Relaxed structures: P6/mmm HfB2(10-11) on Pm-3m SrTiO3(110)

6 cells of HfB2(10-11) on 4 of SrTiO3(110), with [11-2-3] along [1-12]; the film is strained by +2.2% and +1.7% in the plane and −0.1% along its normal. The learned potential PET-MAD placed the film on the substrate, for up to three pairs of terminations. DFT then relaxed up to 6 Å on each side of the interface, with the rest of the substrate held and the rest of the film rigid, and the same atoms of each slab alone.

The interface (72 B, 36 Hf, 84 O, 28 Sr and 28 Ti atoms), relaxed in r2SCAN+rVV10:
248
Lattice="7.804 5.5182 0 -7.804 5.5182 0 0 0 44.8" pbc="T T F"
O -5.85 4.438 6.693
O -1.948 4.438 6.693
O 1.954 4.438 6.693
O 5.856 4.438 6.693
O 0.002 2.602 7.599
O -3.9 8.12 7.599
O 0.002 8.12 7.599
O 3.904 8.12 7.599
Ti -1.95 3.034 7.722
Ti 1.952 3.034 7.722
Ti -1.95 8.552 7.722
Ti 1.952 8.552 7.722
Sr 0.002 0.075 7.775
Sr -3.901 5.593 7.775
Sr 0.002 5.593 7.775
Sr 3.903 5.593 7.775
O -5.852 6.721 9.012
O -1.95 6.721 9.012
O 1.952 6.721 9.012
O 5.854 6.721 9.012
O -1.952 3.964 9.272
O 1.95 3.964 9.272
O -1.952 9.482 9.272
O 1.951 9.482 9.272
Sr -3.901 2.793 10.545
Sr 0.001 2.793 10.545
Sr 3.903 2.793 10.545
O -3.902 5.502 10.507
O 0 5.502 10.507
O 3.902 5.502 10.507
Ti -5.851 5.583 10.499
Ti -1.949 5.583 10.499
Ti 1.953 5.583 10.499
Ti 5.855 5.583 10.499
Sr 0.001 8.312 10.545
O 0 11.02 10.507
O -1.951 1.38 11.892
O 1.951 1.38 11.892
O -5.853 4.139 11.892
O -1.951 4.139 11.892
O 1.951 4.139 11.892
O 5.853 4.139 11.892
O -1.951 6.898 11.892
O 1.951 6.898 11.892
Sr 0 0 13.272
O -3.902 2.759 13.272
Ti -1.951 2.759 13.272
O 0 2.759 13.272
Ti 1.951 2.759 13.272
O 3.902 2.759 13.272
Sr -3.902 5.518 13.272
Sr 0 5.518 13.272
Sr 3.902 5.518 13.272
Ti -1.951 8.277 13.272
O 0 8.277 13.272
Ti 1.951 8.277 13.272
O -1.951 1.38 14.651
O 1.951 1.38 14.651
O -5.853 4.139 14.651
O -1.951 4.139 14.651
O 1.951 4.139 14.651
O 5.853 4.139 14.651
O -1.951 6.898 14.651
O 1.951 6.898 14.651
O 0 0 16.031
Sr -3.902 2.759 16.031
Sr 0 2.759 16.031
Sr 3.902 2.759 16.031
Ti -5.853 5.518 16.031
O -3.902 5.518 16.031
Ti -1.951 5.518 16.031
O 0 5.518 16.031
Ti 1.951 5.518 16.031
O 3.902 5.518 16.031
Ti 5.853 5.518 16.031
Sr 0 8.277 16.031
O -1.951 1.38 17.41
O 1.951 1.38 17.41
O -5.853 4.139 17.41
O -1.951 4.139 17.41
O 1.951 4.139 17.41
O 5.853 4.139 17.41
O -1.951 6.898 17.41
O 1.951 6.898 17.41
Sr 0 0 18.79
O -3.902 2.759 18.79
Ti -1.951 2.759 18.79
O 0 2.759 18.79
Ti 1.951 2.759 18.79
O 3.902 2.759 18.79
Sr -3.902 5.518 18.79
Sr 0 5.518 18.79
Sr 3.902 5.518 18.79
Ti -1.951 8.277 18.79
O 0 8.277 18.79
Ti 1.951 8.277 18.79
O -1.975 4.198 20.119
O 5.835 4.227 20.126
O 1.944 1.389 20.238
O 1.973 6.878 20.221
O 1.956 9.641 20.238
O -1.964 1.459 20.295
O 1.985 4.097 20.271
O -1.936 6.964 20.261
Sr -0.024 2.747 21.529
Sr -3.87 2.751 21.516
Ti -5.879 5.503 21.496
Ti -1.922 5.473 21.535
O 0.014 5.476 21.53
Ti 1.934 5.515 21.54
Ti 5.872 5.533 21.543
Sr -0.003 8.232 21.48
Sr -3.867 8.288 21.454
O -7.794 5.517 21.555
O -3.917 5.565 21.578
O 3.905 5.499 21.67
O -1.903 3.94 22.801
O -1.878 9.464 22.752
O 1.897 6.882 23.003
O -5.842 4.196 23.055
O -1.852 6.722 23.08
O 1.764 1.398 23.182
O 1.833 4.169 23.214
O 5.947 6.739 23.202
Sr -3.895 5.644 24.037
Sr 3.946 5.464 24.177
O -3.897 8.201 24.162
Ti -1.935 8.326 24.18
Ti 1.948 8.276 24.198
Sr -0.115 5.468 24.334
O 3.855 8.09 24.268
Sr -0.045 10.975 24.302
Ti 1.954 2.745 24.37
Ti -2.095 2.833 24.431
O 0.086 8.232 24.396
O -0.049 2.79 24.899
O 5.874 4.25 25.328
O -2.214 4.511 25.261
O -4.907 4.774 25.994
O 1.821 5.705 25.986
B 2.353 9.313 26.914
B -2.742 1.986 26.951
B 3.687 3 27.05
B 1.15 4.833 27.015
B -1.425 6.751 27.03
B -0.09 0.246 27.14
Hf -0.284 2.656 27.114
Hf -2.898 4.54 27.192
Hf 0.954 7.336 27.314
Hf -1.676 9.203 27.265
Hf 3.55 5.487 27.427
Hf -5.545 6.381 27.354
B 2.087 3.396 27.599
B -0.49 5.283 27.589
B 6.041 6.193 27.645
B -3.098 7.128 27.567
B 3.453 8.012 27.606
B 0.767 9.844 27.659
B -1.145 4.308 29.003
B -3.757 6.136 29.03
B 2.751 7.104 29.047
B 1.417 2.5 29.058
B 5.361 5.24 29.092
B 0.134 8.934 29.085
Hf -2.603 2.243 29.422
Hf -5.227 4.084 29.423
Hf 1.281 5.027 29.449
Hf -1.334 6.851 29.44
Hf -0.018 0.416 29.486
Hf 3.867 3.153 29.455
B -0.19 2.937 29.749
B -2.773 4.776 29.752
B 3.727 5.698 29.795
B -5.396 6.617 29.772
B 1.103 7.541 29.766
B -1.492 9.374 29.795
B -0.844 2.022 31.212
B -3.434 3.848 31.197
B 3.061 4.773 31.221
B -6.039 5.689 31.212
B 0.457 6.61 31.208
B -2.141 8.45 31.221
Hf -1.008 4.531 31.549
Hf 1.589 2.698 31.562
Hf 5.495 5.453 31.577
Hf -3.611 6.371 31.559
Hf 2.892 7.296 31.556
Hf 0.297 9.126 31.567
B 0.132 0.628 31.92
B -2.469 2.468 31.92
B 4.034 3.388 31.92
B -5.071 4.307 31.92
B 1.433 5.227 31.92
B -1.169 7.066 31.92
B 3.378 2.459 33.342
B 0.776 4.298 33.342
B 7.28 5.218 33.342
B -1.825 6.137 33.342
B 4.678 7.057 33.342
B 2.077 8.896 33.342
Hf -0.685 2.232 33.69
Hf -3.286 4.071 33.69
Hf 3.217 4.991 33.69
Hf -5.888 5.91 33.69
Hf 0.616 6.83 33.69
Hf -1.986 8.669 33.69
B 1.749 2.914 34.039
B -0.852 4.753 34.039
B 5.651 5.673 34.039
B -3.454 6.593 34.039
B 3.05 7.513 34.039
B 0.448 9.352 34.039
B 1.093 1.988 35.484
B -1.509 3.827 35.484
B 4.995 4.747 35.484
B -4.11 5.667 35.484
B 2.393 6.586 35.484
B -0.208 8.426 35.484
Hf 3.521 2.664 35.783
Hf 0.92 4.503 35.783
Hf 7.423 5.423 35.783
Hf -1.681 6.343 35.783
Hf 4.822 7.262 35.783
Hf 2.221 9.102 35.783
B -0.548 2.426 36.173
B -3.149 4.265 36.173
B 3.354 5.185 36.173
B -5.75 6.105 36.173
B 0.753 7.024 36.173
B -1.848 8.864 36.173
B -1.222 1.472 37.709
B -3.823 3.312 37.709
B 2.68 4.231 37.709
B -6.424 5.151 37.709
B 0.079 6.071 37.709
B -2.522 7.91 37.709
Hf 1.219 2.163 37.907
Hf -1.382 4.002 37.907
Hf 5.121 4.922 37.907
Hf -3.984 5.842 37.907
Hf 2.52 6.761 37.907
Hf -0.082 8.601 37.907
B 3.609 2.785 38.165
B 1.008 4.625 38.165
B 7.511 5.545 38.165
B -1.593 6.464 38.165
B 4.91 7.384 38.165
B 2.309 9.223 38.165

The strained slab of P6/mmm HfB2(10-11) alone (72 B and 36 Hf atoms), relaxed in r2SCAN+rVV10:
108
Lattice="7.804 5.5182 0 -7.804 5.5182 0 0 0 25.6" pbc="T T F"
B -0.07 0.279 7.237
B -2.671 2.118 7.237
B 3.832 3.038 7.237
B -5.272 3.958 7.237
B 1.231 4.877 7.237
B -1.37 6.716 7.237
Hf -0.305 2.705 7.486
Hf -2.906 4.545 7.486
Hf 3.597 5.465 7.486
Hf -5.508 6.384 7.486
Hf 0.996 7.304 7.486
Hf -1.605 9.143 7.486
B 2.157 3.421 7.729
B -0.444 5.26 7.729
B 6.059 6.181 7.729
B -3.046 7.1 7.729
B 3.458 8.02 7.729
B 0.856 9.859 7.729
B 1.474 2.459 9.223
B -1.128 4.298 9.223
B 5.376 5.218 9.223
B -3.729 6.138 9.223
B 2.774 7.058 9.223
B 0.173 8.897 9.223
Hf 0.007 0.385 9.633
Hf -2.595 2.224 9.633
Hf 3.909 3.144 9.633
Hf -5.196 4.064 9.633
Hf 1.307 4.983 9.633
Hf -1.294 6.823 9.633
B -0.162 2.904 9.935
B -2.764 4.744 9.935
B 3.739 5.663 9.935
B -5.365 6.583 9.935
B 1.138 7.503 9.935
B -1.463 9.342 9.935
B -0.814 1.984 11.389
B -3.415 3.824 11.389
B 3.088 4.743 11.389
B -6.016 5.663 11.389
B 0.487 6.583 11.389
B -2.114 8.422 11.389
Hf 1.616 2.66 11.731
Hf -0.985 4.499 11.731
Hf 5.518 5.419 11.731
Hf -3.586 6.339 11.731
Hf 2.917 7.258 11.731
Hf 0.315 9.098 11.731
B 0.157 0.596 12.092
B -2.445 2.436 12.092
B 4.059 3.355 12.092
B -5.046 4.275 12.092
B 1.457 5.195 12.092
B -1.144 7.034 12.092
B 3.402 2.426 13.514
B 0.801 4.266 13.514
B 7.304 5.186 13.514
B -1.801 6.105 13.514
B 4.703 7.025 13.514
B 2.101 8.864 13.514
Hf -0.66 2.199 13.863
Hf -3.262 4.039 13.863
Hf 3.241 4.958 13.863
Hf -5.863 5.878 13.863
Hf 0.64 6.798 13.863
Hf -1.961 8.637 13.863
B 1.773 2.882 14.211
B -0.828 4.721 14.211
B 5.675 5.641 14.211
B -3.429 6.561 14.211
B 3.074 7.481 14.211
B 0.473 9.32 14.211
B 1.117 1.956 15.656
B -1.484 3.795 15.656
B 5.019 4.715 15.656
B -4.085 5.634 15.656
B 2.418 6.554 15.656
B -0.183 8.394 15.656
Hf 3.546 2.632 15.955
Hf 0.944 4.471 15.955
Hf 7.448 5.391 15.955
Hf -1.657 6.311 15.955
Hf 4.846 7.23 15.955
Hf 2.245 9.07 15.955
B -0.523 2.394 16.345
B -3.124 4.233 16.345
B 3.379 5.153 16.345
B -5.726 6.073 16.345
B 0.778 6.992 16.345
B -1.824 8.832 16.345
B -1.197 1.44 17.881
B -3.799 3.279 17.881
B 2.705 4.199 17.881
B -6.4 5.119 17.881
B 0.103 6.039 17.881
B -2.498 7.878 17.881
Hf 1.244 2.131 18.08
Hf -1.358 3.97 18.08
Hf 5.145 4.89 18.08
Hf -3.959 5.81 18.08
Hf 2.544 6.729 18.08
Hf -0.057 8.569 18.08
B 3.634 2.753 18.337
B 1.032 4.593 18.337
B 7.536 5.512 18.337
B -1.569 6.432 18.337
B 4.934 7.352 18.337
B 2.333 9.191 18.337
